Relaxed structures: Cmc21 Gd3GaO6(110) on Fm-3m YN(100)

2 cells of Gd3GaO6(110) on 6 of YN(100), with [1-10] along [011]; the film is strained by −3.2% and −4.9% in the plane and +4.4% along its normal. The learned potential PET-MAD placed the film on the substrate, for up to three pairs of terminations. DFT then relaxed up to 6 Å on each side of the interface, with the rest of the substrate held and the rest of the film rigid, and the same atoms of each slab alone.

The interface (12 Ga, 36 Gd, 60 N, 72 O and 60 Y atoms), relaxed in r2SCAN+rVV10:
240
Lattice="6.9108 0 0 0 10.3662 0 0 0 60.48" pbc="T T F"
Y 1.728 1.726 7.83
Y 5.183 1.726 7.83
Y 1.728 5.181 7.83
Y 5.183 5.181 7.83
Y 1.728 8.636 7.83
Y 5.183 8.636 7.83
N 3.451 3.452 7.867
N 6.906 3.452 7.867
N 3.451 6.907 7.867
N 6.906 6.907 7.867
N 3.451 10.363 7.867
N 6.906 10.363 7.867
Y 0.003 0 10.211
Y 3.459 0 10.211
N 1.723 1.727 10.194
N 5.178 1.727 10.194
Y 0.003 3.456 10.211
Y 3.459 3.456 10.211
N 1.723 5.182 10.194
N 5.178 5.182 10.194
Y 0.003 6.911 10.211
Y 3.459 6.911 10.211
N 1.723 8.638 10.194
N 5.178 8.638 10.194
N 0 0 12.664
N 3.455 0 12.664
Y 1.728 1.728 12.664
Y 5.183 1.728 12.664
N 0 3.455 12.664
N 3.455 3.455 12.664
Y 1.728 5.183 12.664
Y 5.183 5.183 12.664
N 0 6.911 12.664
N 3.455 6.911 12.664
Y 1.728 8.639 12.664
Y 5.183 8.639 12.664
Y 0 0 15.107
Y 3.455 0 15.107
N 1.728 1.728 15.107
N 5.183 1.728 15.107
Y 0 3.455 15.107
Y 3.455 3.455 15.107
N 1.728 5.183 15.107
N 5.183 5.183 15.107
Y 0 6.911 15.107
Y 3.455 6.911 15.107
N 1.728 8.639 15.107
N 5.183 8.639 15.107
N 0 0 17.551
N 3.455 0 17.551
Y 1.728 1.728 17.551
Y 5.183 1.728 17.551
N 0 3.455 17.551
N 3.455 3.455 17.551
Y 1.728 5.183 17.551
Y 5.183 5.183 17.551
N 0 6.911 17.551
N 3.455 6.911 17.551
Y 1.728 8.639 17.551
Y 5.183 8.639 17.551
Y 0 0 19.994
Y 3.455 0 19.994
N 1.728 1.728 19.994
N 5.183 1.728 19.994
Y 0 3.455 19.994
Y 3.455 3.455 19.994
N 1.728 5.183 19.994
N 5.183 5.183 19.994
Y 0 6.911 19.994
Y 3.455 6.911 19.994
N 1.728 8.639 19.994
N 5.183 8.639 19.994
N 0 0 22.437
N 3.455 0 22.437
Y 1.728 1.728 22.437
Y 5.183 1.728 22.437
N 0 3.455 22.437
N 3.455 3.455 22.437
Y 1.728 5.183 22.437
Y 5.183 5.183 22.437
N 0 6.911 22.437
N 3.455 6.911 22.437
Y 1.728 8.639 22.437
Y 5.183 8.639 22.437
Y 0 0 24.881
Y 3.455 0 24.881
N 1.728 1.728 24.881
N 5.183 1.728 24.881
Y 0 3.455 24.881
Y 3.455 3.455 24.881
N 1.728 5.183 24.881
N 5.183 5.183 24.881
Y 0 6.911 24.881
Y 3.455 6.911 24.881
N 1.728 8.639 24.881
N 5.183 8.639 24.881
Y 1.727 1.717 27.342
Y 5.189 1.724 27.341
N 3.474 3.434 27.305
N 6.897 3.44 27.318
Y 1.728 5.177 27.254
Y 5.188 5.165 27.31
N 3.461 6.92 27.328
N 6.907 6.915 27.332
Y 1.72 8.668 27.338
N 3.481 0.004 27.375
N 6.886 0.007 27.367
Y 5.193 8.669 27.359
N 1.737 5.195 29.518
Y 3.41 6.869 29.628
N 1.725 1.724 29.667
Y 0.09 3.542 29.73
Y 3.391 3.526 29.725
N 5.171 5.186 29.66
Y 0.056 6.858 29.671
N 1.706 8.579 29.655
N 5.185 8.568 29.818
Y 0.065 0.014 29.916
Y 3.407 0.008 29.853
N 5.189 1.767 30.055
O 3.224 9.504 32.031
O 3.233 3.757 32.062
O 0.209 3.937 32.111
Gd 5.183 8.458 32.231
O 0.142 9.543 32.173
Gd 5.245 2.86 32.307
Ga 1.674 8.563 32.536
O 1.64 6.752 32.746
Ga 1.68 3.129 32.834
O 1.463 1.427 33.307
O 5.231 6.784 33.592
Gd 3.373 5.553 33.684
Gd 3.3 0.359 33.999
O 5.184 1.556 33.953
O 5.07 4.198 34.192
Gd 6.893 5.418 34.28
O 5.013 9.345 34.279
Gd 6.881 0.182 34.51
O 1.84 4.065 34.505
O 1.789 9.089 34.46
O 3.162 6.568 35.735
O 3.107 1.492 35.877
Gd 5.09 2.818 35.947
Gd 5.091 7.917 35.91
O 0.037 6.739 36.081
O 0.027 1.594 36.234
O 6.679 4.256 36.521
Gd 1.611 8.178 36.538
Gd 1.595 3.072 36.592
O 6.695 9.369 36.561
O 3.575 9.196 37.221
O 3.577 4.026 37.283
Ga 3.363 5.802 37.421
Ga 3.364 0.607 37.474
O 4.809 1.575 38.067
O 4.809 6.758 38.067
Gd 6.732 0.47 38.221
Gd 6.732 5.653 38.221
O 2.031 1.414 38.444
O 2.031 6.597 38.444
O 1.438 4.005 39.216
O 1.438 9.188 39.216
Gd 3.657 3.032 39.444
Gd 3.657 8.215 39.444
O 5.562 4.159 39.599
O 5.562 9.342 39.599
Ga 0.1 3.215 40.25
Ga 0.1 8.398 40.25
O 6.854 1.415 40.398
O 6.854 6.598 40.398
Gd 1.89 0.416 41.03
Gd 1.89 5.599 41.03
O 3.705 1.641 41.135
O 3.705 6.824 41.135
O 3.453 4.196 41.473
O 3.453 9.379 41.473
Gd 5.307 0.219 41.744
Gd 5.307 5.402 41.744
O 0.327 4.077 41.891
O 0.327 9.26 41.891
O 1.588 1.474 43.042
O 1.588 6.657 43.042
Gd 3.545 2.792 43.196
Gd 3.545 7.975 43.196
O 5.409 1.602 43.476
O 5.409 6.785 43.476
O 5.137 4.232 43.81
O 5.137 9.415 43.81
Gd 0.058 3.048 43.912
Gd 0.058 8.231 43.912
O 2.045 4.022 44.534
O 2.045 9.205 44.534
Ga 1.829 0.624 44.681
Ga 1.829 5.807 44.681
O 3.275 1.575 45.337
O 3.275 6.758 45.337
Gd 5.198 0.47 45.491
Gd 5.198 5.653 45.491
O 0.496 1.414 45.714
O 0.496 6.597 45.714
O 6.814 4.005 46.486
O 6.814 9.188 46.486
Gd 2.123 3.032 46.715
Gd 2.123 8.215 46.715
O 4.028 4.159 46.869
O 4.028 9.342 46.869
Ga 5.476 3.215 47.521
Ga 5.476 8.398 47.521
O 5.295 1.422 47.648
O 5.295 6.605 47.648
Gd 0.347 0.43 48.322
O 2.163 1.617 48.337
Gd 0.347 5.613 48.322
O 2.163 6.801 48.337
O 1.912 4.176 48.751
O 1.912 9.359 48.751
Gd 3.746 0.2 48.93
Gd 3.746 5.383 48.93
O 5.677 4.092 49.125
O 5.677 9.275 49.125
O 0.103 1.489 50.286
O 0.103 6.672 50.286
Gd 1.956 2.819 50.497
Gd 1.956 8.002 50.497
O 3.826 1.59 50.604
O 3.826 6.773 50.604
Gd 5.527 2.979 51.057
Gd 5.527 8.162 51.057
O 3.644 4.146 51.213
O 3.644 9.329 51.213
O 0.409 4.083 51.703
O 0.409 9.266 51.703
Ga 0.261 0.666 52.036
Ga 0.261 5.849 52.036
Gd 3.642 0.589 52.5
Gd 3.642 5.772 52.5
O 1.776 1.534 52.555
O 1.776 6.717 52.555
O 5.629 1.361 52.77
O 5.629 6.544 52.77

The strained slab of Cmc21 Gd3GaO6(110) alone (12 Ga, 36 Gd and 72 O atoms), relaxed in r2SCAN+rVV10:
120
Lattice="6.9108 0 0 0 10.3662 0 0 0 33.6" pbc="T T F"
O 3.249 3.961 6.396
O 3.249 9.145 6.395
Gd 5.259 3.15 6.649
O 0.207 4.162 6.612
Gd 5.258 8.333 6.649
O 0.207 9.345 6.612
Ga 1.706 3.27 7.138
Ga 1.706 8.453 7.138
O 1.517 1.509 7.459
O 1.517 6.692 7.459
Gd 3.34 0.405 8.126
O 5.231 1.595 8.067
Gd 3.34 5.588 8.126
O 5.231 6.778 8.068
O 5.061 4.187 8.543
O 5.06 9.37 8.543
Gd 0.018 0.225 8.738
Gd 0.018 5.409 8.738
O 1.889 4.038 8.909
O 1.889 9.221 8.909
O 3.158 1.441 10.126
O 3.158 6.624 10.126
Gd 5.102 2.787 10.259
Gd 5.102 7.97 10.259
O 0.04 1.596 10.509
O 0.04 6.779 10.509
Gd 1.619 3.042 10.933
O 6.699 4.234 10.861
Gd 1.62 8.225 10.933
O 6.699 9.418 10.861
O 3.608 4.02 11.598
O 3.608 9.203 11.598
Ga 3.386 0.615 11.766
Ga 3.386 5.798 11.766
O 4.83 1.576 12.394
O 4.83 6.759 12.394
Gd 6.753 0.471 12.548
Gd 6.753 5.654 12.548
O 2.052 1.415 12.771
O 2.052 6.598 12.771
O 1.459 4.006 13.543
O 1.459 9.189 13.543
Gd 3.678 3.033 13.771
Gd 3.678 8.216 13.771
O 5.583 4.16 13.926
O 5.583 9.344 13.926
Ga 0.121 3.216 14.578
Ga 0.121 8.399 14.578
O 6.875 1.416 14.725
O 6.875 6.599 14.725
Gd 1.911 0.417 15.357
Gd 1.911 5.6 15.357
O 3.726 1.643 15.462
O 3.726 6.826 15.462
O 3.474 4.197 15.8
O 3.474 9.38 15.8
Gd 5.328 0.221 16.071
Gd 5.328 5.404 16.071
O 0.347 4.078 16.218
O 0.347 9.261 16.218
O 1.609 1.475 17.369
O 1.609 6.658 17.369
Gd 3.566 2.793 17.523
Gd 3.566 7.976 17.523
O 5.43 1.603 17.803
O 5.43 6.787 17.803
O 5.158 4.233 18.137
O 5.158 9.416 18.137
Gd 0.079 3.049 18.239
Gd 0.079 8.232 18.239
O 2.066 4.023 18.861
O 2.066 9.206 18.861
Ga 1.849 0.625 19.008
Ga 1.849 5.808 19.008
O 3.296 1.576 19.664
O 3.296 6.759 19.664
Gd 5.219 0.471 19.818
Gd 5.219 5.654 19.818
O 0.517 1.415 20.041
O 0.517 6.598 20.041
O 6.835 4.006 20.813
O 6.835 9.189 20.813
Gd 2.144 3.033 21.042
Gd 2.144 8.216 21.042
O 4.049 4.16 21.196
O 4.049 9.344 21.196
Ga 5.497 3.216 21.848
Ga 5.497 8.399 21.848
O 5.316 1.423 21.976
O 5.316 6.606 21.976
Gd 0.368 0.431 22.649
Gd 0.368 5.614 22.649
O 2.183 1.619 22.664
O 2.183 6.802 22.664
O 1.933 4.177 23.078
O 1.933 9.36 23.078
Gd 3.767 0.201 23.257
Gd 3.767 5.385 23.257
O 5.697 4.093 23.452
O 5.697 9.276 23.452
O 0.124 1.49 24.613
O 0.124 6.673 24.613
Gd 1.977 2.82 24.824
Gd 1.977 8.003 24.824
O 3.846 1.591 24.931
O 3.846 6.774 24.931
Gd 5.548 2.98 25.384
Gd 5.548 8.163 25.384
O 3.664 4.147 25.541
O 3.664 9.33 25.541
O 0.43 4.084 26.03
O 0.43 9.267 26.03
Ga 0.282 0.667 26.363
Ga 0.282 5.85 26.363
Gd 3.663 0.59 26.827
Gd 3.663 5.773 26.827
O 1.797 1.535 26.882
O 1.797 6.718 26.882
O 5.65 1.362 27.097
O 5.65 6.545 27.097
